Relaxed structures: Fd-3m SrPd2(111) on P-3m1 PtSe2(0001)

4 cells of SrPd2(111) on 9 of PtSe2(0001), with [1-10] along [11-20]; the film is strained by +1.0% and +1.0% in the plane and −0.8% along its normal. The learned potential PET-MAD placed the film on the substrate, for up to three pairs of terminations. DFT then relaxed up to 6 Å on each side of the interface, with the rest of the substrate held and the rest of the film rigid, and the same atoms of each slab alone.

The interface (48 Pd, 27 Pt, 54 Se and 24 Sr atoms), relaxed in r2SCAN+rVV10:
153
Lattice="11.1908 0 0 -5.5954 9.6915 0 0 0 40.96" pbc="T T F"
Se 1.87 1.076 6.518
Se 5.601 1.076 6.518
Se 9.331 1.076 6.518
Se 0.005 4.306 6.518
Se 3.736 4.306 6.518
Se 7.466 4.306 6.518
Se -1.86 7.537 6.518
Se 1.871 7.537 6.518
Se 5.601 7.537 6.518
Pt -1.86 3.229 7.823
Pt 1.87 3.229 7.823
Pt 5.601 3.229 7.823
Pt -3.725 6.46 7.823
Pt 0.005 6.46 7.823
Pt 3.736 6.46 7.823
Pt -5.59 9.691 7.823
Pt -1.86 9.691 7.823
Pt 1.87 9.691 7.823
Se 0.003 2.152 9.11
Se 3.733 2.152 9.11
Se 7.463 2.152 9.11
Se -1.863 5.383 9.11
Se 1.868 5.383 9.11
Se 5.598 5.383 9.11
Se -3.728 8.614 9.11
Se 0.003 8.614 9.11
Se 3.733 8.614 9.11
Se 1.865 1.077 11.809
Se 5.595 1.077 11.809
Se 9.326 1.077 11.809
Se 0 4.307 11.809
Se 3.73 4.307 11.809
Se 7.461 4.307 11.809
Se -1.865 7.538 11.809
Se 1.865 7.538 11.809
Se 5.595 7.538 11.809
Pt 0 0 13.112
Pt 3.73 0 13.112
Pt 7.461 0 13.112
Pt -1.865 3.231 13.112
Pt 1.865 3.231 13.112
Pt 5.595 3.231 13.112
Pt -3.73 6.461 13.112
Pt 0 6.461 13.112
Pt 3.73 6.461 13.112
Se 0 2.154 14.415
Se 3.73 2.154 14.415
Se 7.461 2.154 14.415
Se -1.865 5.384 14.415
Se 1.865 5.384 14.415
Se 5.595 5.384 14.415
Se -3.73 8.615 14.415
Se 0 8.615 14.415
Se 3.73 8.615 14.415
Se 1.918 1.055 16.965
Se 9.299 1.059 16.967
Se 0.01 4.352 16.969
Se 5.608 1.079 17.088
Se 3.75 4.316 17.081
Se 7.463 4.314 17.089
Se -1.852 7.539 17.088
Se 1.872 7.542 17.084
Se 5.606 7.528 17.081
Pt 0.015 0.011 18.261
Pt -1.844 3.227 18.269
Pt 1.871 3.225 18.262
Pt 0.013 6.468 18.35
Pt -1.845 9.69 18.349
Pt 1.873 9.69 18.348
Pt 5.606 3.205 18.415
Pt -3.695 6.479 18.413
Pt 3.717 6.479 18.407
Se 0.017 2.151 19.463
Se 3.601 2.09 19.736
Se 7.622 2.085 19.742
Se -1.721 5.295 19.742
Se 1.758 5.296 19.734
Se 5.606 5.39 19.657
Se 0.017 8.613 19.728
Se -3.731 8.772 19.735
Se 3.762 8.77 19.731
Pd 2.761 0.596 21.747
Pd 8.458 0.594 21.748
Pd 0.017 5.353 21.747
Pd 5.612 5.416 21.984
Sr 5.61 2.274 22.07
Sr -2.841 6.983 22.074
Sr 2.877 6.98 22.074
Sr 0.013 2.19 22.346
Pd 0.022 7.043 23.921
Pd -1.37 9.447 23.92
Pd 1.408 9.444 23.922
Pd 2.835 2.196 23.964
Pd 8.396 2.195 23.965
Pd -1.396 4.616 23.967
Pd 1.434 4.616 23.965
Pd -4.178 9.433 23.965
Pd 4.216 9.436 23.964
Pd 4.2 4.599 24.067
Pd 7.029 4.601 24.066
Pd 5.615 7.05 24.064
Sr 5.619 2.167 25.565
Sr -2.762 7.039 25.567
Sr 2.808 7.038 25.567
Sr 0.023 2.183 25.657
Pd 2.789 3.782 26.223
Pd 8.445 3.781 26.223
Pd 0.022 8.645 26.183
Pd 5.617 8.68 26.223
Sr 2.835 0.562 26.68
Sr 8.4 0.562 26.68
Sr 0.021 5.431 26.68
Sr 5.618 5.413 26.741
Pd 0.021 0.572 28.426
Pd 5.616 0.572 28.426
Pd -1.38 2.994 28.426
Pd 1.422 2.99 28.429
Pd 4.216 2.994 28.426
Pd 7.017 2.99 28.429
Pd -2.777 5.418 28.426
Pd 2.818 5.418 28.426
Pd -4.177 7.84 28.426
Pd -1.376 7.836 28.429
Pd 1.418 7.84 28.426
Pd 4.219 7.836 28.429
Sr 2.815 0.568 30.111
Sr 8.41 0.568 30.111
Sr 0.017 5.414 30.111
Sr 5.613 5.414 30.111
Pd 0.021 2.186 30.663
Pd 5.616 2.186 30.663
Pd -2.777 7.031 30.663
Pd 2.819 7.031 30.663
Sr 2.816 3.801 31.153
Sr 8.412 3.801 31.153
Sr 0.019 8.647 31.153
Sr 5.614 8.647 31.153
Pd 1.429 1.373 32.887
Pd 4.203 1.371 32.887
Pd 7.025 1.373 32.887
Pd 9.799 1.371 32.887
Pd 0.018 3.818 32.889
Pd 5.613 3.818 32.889
Pd -1.368 6.218 32.887
Pd 1.406 6.217 32.887
Pd 4.227 6.218 32.887
Pd 7.001 6.217 32.887
Pd -2.78 8.664 32.889
Pd 2.816 8.664 32.889
Sr 2.817 3.803 34.48
Sr 8.413 3.803 34.48
Sr 0.02 8.649 34.48
Sr 5.615 8.649 34.48

The strained slab of Fd-3m SrPd2(111) alone (48 Pd and 24 Sr atoms), relaxed in r2SCAN+rVV10:
72
Lattice="11.1908 0 0 -5.5954 9.6915 0 0 0 25.6" pbc="T T F"
Pd 2.812 0.587 6.473
Pd 8.408 0.587 6.473
Pd 0.015 5.432 6.473
Pd 5.61 5.432 6.473
Sr 0.015 2.201 6.722
Sr 5.61 2.201 6.722
Sr -2.783 7.047 6.722
Sr 2.813 7.047 6.722
Pd 2.818 2.214 8.599
Pd 8.413 2.214 8.599
Pd -1.393 4.611 8.598
Pd 1.43 4.613 8.598
Pd 4.202 4.611 8.598
Pd 7.025 4.613 8.598
Pd 0.02 7.06 8.599
Pd 5.616 7.06 8.599
Pd -4.191 9.457 8.598
Pd -1.368 9.459 8.598
Pd 1.404 9.457 8.598
Pd 4.228 9.459 8.598
Sr 0.02 2.196 10.217
Sr 5.615 2.196 10.217
Sr -2.778 7.042 10.217
Sr 2.818 7.042 10.217
Pd 2.818 3.812 10.824
Pd 8.413 3.812 10.824
Pd 0.02 8.658 10.824
Pd 5.615 8.658 10.824
Sr 2.816 0.582 11.326
Sr 8.411 0.582 11.326
Sr 0.018 5.427 11.326
Sr 5.614 5.427 11.326
Pd 0.018 0.584 13.041
Pd 5.613 0.584 13.041
Pd -1.382 3.007 13.041
Pd 1.419 3.002 13.044
Pd 4.213 3.007 13.041
Pd 7.014 3.002 13.044
Pd -2.78 5.43 13.041
Pd 2.816 5.43 13.041
Pd -1.379 7.848 13.044
Pd 4.217 7.848 13.044
Pd -4.18 7.852 13.041
Pd 1.416 7.852 13.041
Sr 2.812 0.58 14.726
Sr 8.408 0.58 14.726
Sr 0.014 5.426 14.726
Sr 5.61 5.426 14.726
Pd 0.018 2.198 15.278
Pd 5.614 2.198 15.278
Pd -2.78 7.044 15.278
Pd 2.816 7.044 15.278
Sr 2.814 3.813 15.768
Sr 8.409 3.813 15.768
Sr 0.016 8.659 15.768
Sr 5.611 8.659 15.768
Pd 1.427 1.385 17.502
Pd 4.201 1.383 17.502
Pd 7.022 1.385 17.502
Pd 9.796 1.383 17.502
Pd 0.015 3.83 17.504
Pd 5.611 3.83 17.504
Pd -1.371 6.231 17.502
Pd 1.403 6.229 17.502
Pd 4.224 6.231 17.502
Pd 6.998 6.229 17.502
Pd -2.782 8.676 17.504
Pd 2.813 8.676 17.504
Sr 2.815 3.815 19.095
Sr 8.41 3.815 19.095
Sr 0.017 8.661 19.095
Sr 5.613 8.661 19.095

The interface (48 Pd, 27 Pt, 54 Se and 24 Sr atoms), relaxed in r2SCAN+rVV10:
153
Lattice="11.1908 0 0 -5.5954 9.6915 0 0 0 43.2" pbc="T T F"
Se 1.87 1.076 7.443
Se 5.601 1.076 7.443
Se 9.331 1.076 7.443
Se 0.005 4.306 7.443
Se 3.736 4.306 7.443
Se 7.466 4.306 7.443
Se -1.86 7.537 7.443
Se 1.871 7.537 7.443
Se 5.601 7.537 7.443
Pt -1.86 3.229 8.748
Pt 1.87 3.229 8.748
Pt 5.601 3.229 8.748
Pt -3.725 6.46 8.748
Pt 0.005 6.46 8.748
Pt 3.736 6.46 8.748
Pt -5.59 9.691 8.748
Pt -1.86 9.691 8.748
Pt 1.87 9.691 8.748
Se 0.003 2.152 10.034
Se 3.733 2.152 10.034
Se 7.463 2.152 10.034
Se -1.863 5.383 10.034
Se 1.868 5.383 10.034
Se 5.598 5.383 10.034
Se -3.728 8.614 10.034
Se 0.003 8.614 10.034
Se 3.733 8.614 10.034
Se 1.865 1.077 12.734
Se 5.595 1.077 12.734
Se 9.326 1.077 12.734
Se 0 4.307 12.734
Se 3.73 4.307 12.734
Se 7.461 4.307 12.734
Se -1.865 7.538 12.734
Se 1.865 7.538 12.734
Se 5.595 7.538 12.734
Pt 0 0 14.036
Pt 3.73 0 14.036
Pt 7.461 0 14.036
Pt -1.865 3.231 14.036
Pt 1.865 3.231 14.036
Pt 5.595 3.231 14.036
Pt -3.73 6.461 14.036
Pt 0 6.461 14.036
Pt 3.73 6.461 14.036
Se 0 2.154 15.339
Se 3.73 2.154 15.339
Se 7.461 2.154 15.339
Se -1.865 5.384 15.339
Se 1.865 5.384 15.339
Se 5.595 5.384 15.339
Se -3.73 8.615 15.339
Se 0 8.615 15.339
Se 3.73 8.615 15.339
Se 3.736 4.3 17.853
Se 1.867 1.028 17.976
Se 5.611 1.026 17.979
Se 9.335 1.067 17.998
Se -0.03 4.313 17.979
Se 7.508 4.313 17.978
Se 1.841 7.555 17.978
Se 5.635 7.555 17.974
Se -1.855 7.528 18.066
Pt 1.865 3.214 19.19
Pt 5.614 3.215 19.189
Pt 3.741 6.463 19.188
Pt -1.855 3.213 19.307
Pt -3.716 6.451 19.325
Pt 0.007 6.452 19.326
Pt -5.59 9.684 19.305
Pt -1.854 9.677 19.326
Pt 1.882 9.685 19.307
Se 3.741 2.228 20.502
Se 1.951 5.331 20.504
Se 5.532 5.331 20.5
Se 0.029 2.15 20.63
Se 7.458 2.151 20.632
Se 3.744 8.585 20.629
Se -1.85 5.332 20.733
Se -3.748 8.619 20.729
Se 0.048 8.62 20.734
Sr 3.742 0.524 22.94
Sr 0.469 6.179 22.938
Sr 7.005 6.172 22.942
Sr 9.336 1.062 22.95
Pd 0.948 1.061 24.826
Pd 6.546 1.061 24.822
Pd -0.446 3.478 24.814
Pd 2.338 3.472 24.814
Pd 5.161 3.471 24.804
Pd 7.94 3.476 24.822
Pd 3.748 5.915 24.814
Pd 2.352 8.323 24.813
Pd 5.141 8.324 24.826
Pd -1.852 5.91 24.914
Pd -3.239 8.32 24.906
Pd -0.458 8.325 24.913
Sr 3.748 1.1 26.424
Sr 9.342 1.056 26.434
Sr 0.986 5.881 26.422
Sr 6.508 5.881 26.425
Pd 3.748 4.286 27.031
Pd -1.848 4.257 27.052
Pd -4.669 9.145 27.053
Pd 0.975 9.146 27.052
Sr 0.951 2.676 27.556
Sr 6.541 2.675 27.555
Sr -1.848 7.519 27.608
Sr 3.744 7.515 27.556
Pd 2.342 0.252 29.255
Pd 5.14 0.253 29.255
Pd 7.938 0.252 29.255
Pd 10.736 0.253 29.255
Pd 3.747 2.675 29.259
Pd 9.342 2.675 29.259
Pd -0.456 5.098 29.255
Pd 2.342 5.099 29.255
Pd 5.14 5.098 29.255
Pd 7.938 5.099 29.255
Pd 0.949 7.521 29.259
Pd 6.544 7.521 29.259
Sr 0.948 2.671 30.945
Sr 6.544 2.671 30.945
Sr -1.849 7.517 30.945
Sr 3.746 7.517 30.945
Pd 3.743 1.058 31.464
Pd 9.338 1.058 31.464
Pd 0.945 5.904 31.464
Pd 6.541 5.904 31.464
Sr -1.851 4.288 32.056
Sr 3.744 4.288 32.056
Sr -4.649 9.134 32.056
Sr 0.946 9.134 32.056
Pd -0.461 1.862 33.661
Pd 2.352 1.863 33.665
Pd 5.134 1.862 33.661
Pd 7.948 1.863 33.665
Pd 0.947 4.299 33.661
Pd 6.542 4.299 33.661
Pd -3.259 6.708 33.661
Pd -0.445 6.709 33.665
Pd 2.337 6.708 33.661
Pd 5.15 6.709 33.665
Pd -1.851 9.144 33.661
Pd 3.744 9.144 33.661
Sr -1.85 4.287 35.538
Sr 3.746 4.287 35.538
Sr -4.647 9.133 35.538
Sr 0.948 9.133 35.538
Pd 0.941 2.678 35.788
Pd 6.536 2.678 35.788
Pd -1.857 7.524 35.788
Pd 3.739 7.524 35.788

The strained slab of Fd-3m SrPd2(111) alone (48 Pd and 24 Sr atoms), relaxed in r2SCAN+rVV10:
72
Lattice="11.1908 0 0 -5.5954 9.6915 0 0 0 25.6" pbc="T T F"
Sr 3.74 1.057 6.487
Sr 9.336 1.057 6.487
Sr 0.942 5.903 6.487
Sr 6.538 5.903 6.487
Pd 0.943 1.063 8.095
Pd 6.538 1.063 8.095
Pd -0.446 3.475 8.089
Pd 2.337 3.476 8.095
Pd 5.149 3.475 8.089
Pd 7.932 3.476 8.095
Pd -1.855 5.909 8.095
Pd 3.74 5.909 8.095
Pd -3.244 8.321 8.089
Pd -0.461 8.322 8.095
Pd 2.352 8.321 8.089
Pd 5.134 8.322 8.095
Sr 3.745 1.055 9.831
Sr 9.34 1.055 9.831
Sr 0.947 5.901 9.831
Sr 6.542 5.901 9.831
Pd -1.85 4.285 10.316
Pd 3.746 4.285 10.316
Pd -4.648 9.131 10.316
Pd 0.948 9.131 10.316
Sr 0.949 2.669 10.873
Sr 6.544 2.669 10.873
Sr -1.849 7.515 10.873
Sr 3.747 7.515 10.873
Pd 2.348 0.246 12.559
Pd 5.146 0.248 12.56
Pd 7.943 0.246 12.559
Pd 10.741 0.248 12.56
Pd 3.752 2.67 12.563
Pd 9.347 2.67 12.563
Pd -0.45 5.092 12.559
Pd 2.348 5.093 12.56
Pd 5.145 5.092 12.559
Pd 7.943 5.093 12.56
Pd 0.954 7.516 12.563
Pd 6.55 7.516 12.563
Sr 0.954 2.666 14.25
Sr 6.549 2.666 14.25
Sr -1.844 7.512 14.25
Sr 3.752 7.512 14.25
Pd 3.749 1.053 14.769
Pd 9.344 1.053 14.769
Pd 0.951 5.899 14.769
Pd 6.546 5.899 14.769
Sr -1.846 4.282 15.36
Sr 3.749 4.282 15.36
Sr -4.644 9.128 15.36
Sr 0.952 9.128 15.36
Pd -0.456 1.857 16.966
Pd 2.358 1.858 16.97
Pd 5.14 1.857 16.966
Pd 7.953 1.858 16.97
Pd 0.952 4.293 16.966
Pd 6.548 4.293 16.966
Pd -3.253 6.703 16.966
Pd -0.44 6.703 16.97
Pd 2.342 6.703 16.966
Pd 5.155 6.703 16.97
Pd -1.845 9.139 16.966
Pd 3.75 9.139 16.966
Sr -1.844 4.282 18.843
Sr 3.751 4.282 18.843
Sr -4.642 9.128 18.843
Sr 0.953 9.128 18.843
Pd 0.946 2.673 19.092
Pd 6.542 2.673 19.092
Pd -1.851 7.519 19.092
Pd 3.744 7.519 19.092
